Relaxed crystal structures

TaV3O7 (P1), relaxed in r2SCAN+U:
{"group": "P1", "cell": {"a": 5.666, "b": 7.141, "c": 6.983, "alpha": 64.22, "beta": 103.52, "gamma": 109.32}, "sites": [["Ta", "1a", 0.215, 0.09, 0.126], ["Ta", "1a", 0.2317, 0.5933, 0.1187], ["V", "1a", 0.7883, 0.9123, 0.8492], ["V", "1a", 0.7794, 0.4148, 0.8578], ["V", "1a", 0.701, 0.2336, 0.4085], ["V", "1a", 0.3319, 0.763, 0.5871], ["V", "1a", 0.6932, 0.7302, 0.4044], ["V", "1a", 0.3242, 0.2508, 0.596], ["O", "1a", 0.1177, 0.8449, 0.0277], ["O", "1a", 0.9083, 0.1503, 0.9707], ["O", "1a", 0.5864, 0.7363, 0.1002], ["O", "1a", 0.4223, 0.251, 0.8945], ["O", "1a", 0.8822, 0.4082, 0.1618], ["O", "1a", 0.1562, 0.5807, 0.8396], ["O", "1a", 0.3331, 0.2991, 0.2644], ["O", "1a", 0.6817, 0.6903, 0.7252], ["O", "1a", 0.5266, 0.9752, 0.3252], ["O", "1a", 0.48, 0.0163, 0.6617], ["O", "1a", 0.0418, 0.8656, 0.3839], ["O", "1a", 0.9754, 0.1267, 0.6087], ["O", "1a", 0.3046, 0.5642, 0.4346], ["O", "1a", 0.7067, 0.4268, 0.5495]]}

TaVO4 (I41/a), relaxed in r2SCAN+U:
{"group": "I4_1/a", "origin": 2, "cell": {"a": 13.261, "c": 6.079}, "sites": [["Ta", "16f", 0.1235, 0.1243, 0.4972], ["V", "16f", 0.1256, 0.1245, 0.0002], ["O", "16f", 0.9729, 0.1256, -0.0064], ["O", "16f", 0.9748, 0.1246, 0.5086], ["O", "16f", 0.2764, 0.1255, -0.0047], ["O", "16f", 0.2746, 0.1247, 0.509]]}

TaVO4 (P42), relaxed in r2SCAN+U:
{"group": "P4_2", "cell": {"a": 9.364, "c": 9.127}, "sites": [["V", "4d", -0.0015, 0.7452, 0], ["Ta", "4d", -0.0041, 0.7388, 0.3274], ["Ta", "4d", -0.0052, 0.7487, 0.6713], ["V", "4d", 0.5021, 0.7469, 0.0005], ["Ta", "4d", 0.4989, 0.7383, 0.3379], ["V", "4d", 0.4976, 0.7487, 0.665], ["O", "4d", 0.152, 0.9034, 0.0007], ["O", "4d", 0.1494, 0.9009, 0.3301], ["O", "4d", 0.1511, 0.9007, 0.6715], ["O", "4d", 0.8511, 0.5978, -0.0062], ["O", "4d", 0.8512, 0.5976, 0.3361], ["O", "4d", 0.8504, 0.599, 0.6699], ["O", "4d", 0.6552, 0.9016, 0.0009], ["O", "4d", 0.6518, 0.8989, 0.3268], ["O", "4d", 0.65, 0.8998, 0.6701], ["O", "4d", 0.3512, 0.6009, -0.004], ["O", "4d", 0.3498, 0.6, 0.3304], ["O", "4d", 0.3478, 0.6007, 0.6691]]}

TaVO4 (I41md), relaxed in r2SCAN+U:
{"group": "I4_1md", "cell": {"a": 6.623, "c": 18.261}, "sites": [["Ta", "4a", 0, 0, -0.002], ["Ta", "4a", 0, 0, 0.1692], ["V", "4a", 0, 0, 0.3386], ["Ta", "4a", 0, 0, 0.5033], ["V", "4a", 0, 0, 0.6679], ["V", "4a", 0, 0, 0.8299], ["O", "8b", 0, 0.2942, 0.0007], ["O", "8b", 0, 0.299, 0.1685], ["O", "8b", 0, 0.3057, 0.3354], ["O", "8b", 0, 0.3041, 0.4997], ["O", "8b", 0, 0.3025, 0.6705], ["O", "8b", 0, 0.3002, 0.8315]]}

TaV2O6 (P41), relaxed in r2SCAN+U:
{"group": "P4_1", "cell": {"a": 4.599, "c": 18.116}, "sites": [["Ta", "4a", 0.0074, 0.4898, 0], ["V", "4a", 0.0022, 0.5019, 0.167], ["V", "4a", 0.0164, 0.5054, 0.3334], ["O", "4a", 0.2974, 0.8038, 0.0034], ["O", "4a", 0.6869, 0.1963, 0.0018], ["O", "4a", 0.3031, 0.8011, 0.1681], ["O", "4a", 0.6969, 0.1944, 0.1672], ["O", "4a", 0.2931, 0.789, 0.3328], ["O", "4a", 0.7052, 0.1986, 0.3338]]}

TaVO4 (P-421m), relaxed in r2SCAN+U:
{"group": "P-42_1m", "cell": {"a": 4.671, "c": 6.098}, "sites": [["Ta", "2c", 0, 0.5, 0.1373], ["V", "2c", 0, 0.5, 0.6238], ["O", "4e", 0.199, 0.699, 0.8819], ["O", "4e", 0.2001, 0.7001, 0.3688]]}
